Relaxed crystal structures

CaZn2Se3 (Cc), relaxed in r2SCAN+rVV10:
{"group": "Cc", "cell": {"a": 7.174, "b": 13.011, "c": 6.982, "beta": 107.75}, "sites": [["Ca", "4a", 0, 0.0915, 0], ["Zn", "4a", -0.0034, 0.2586, 0.4704], ["Zn", "4a", 0.0108, 0.4185, -0.0291], ["Se", "4a", 0.3644, 0.3968, 0.0787], ["Se", "4a", 0.3554, 0.2235, 0.6005], ["Se", "4a", 0.4126, 0.0794, 0.1031]]}

SrZn2Te3 (Cc), relaxed in r2SCAN+rVV10:
{"group": "Cc", "cell": {"a": 7.704, "b": 14.178, "c": 7.43, "beta": 110.36}, "sites": [["Sr", "4a", 0, -0.0743, 0], ["Zn", "4a", -0.0913, 0.2786, 0.6792], ["Zn", "4a", -0.0241, 0.4084, 0.2029], ["Te", "4a", 0.3222, 0.3742, 0.3378], ["Te", "4a", 0.2887, 0.2357, 0.7991], ["Te", "4a", 0.3421, 0.0638, 0.3224]]}

MgZn2Se3 (Cc), relaxed in r2SCANh:
{"group": "Cc", "cell": {"a": 7.049, "b": 12.234, "c": 7.038, "beta": 109.32}, "sites": [["Mg", "4a", 0, 0.0856, 0], ["Zn", "4a", 0.0004, 0.2527, 0.5003], ["Zn", "4a", 0.0017, 0.4171, 0.0003], ["Se", "4a", 0.3699, 0.4112, 0.1164], ["Se", "4a", 0.3713, 0.2435, 0.6288], ["Se", "4a", 0.3857, 0.0824, 0.1294]]}
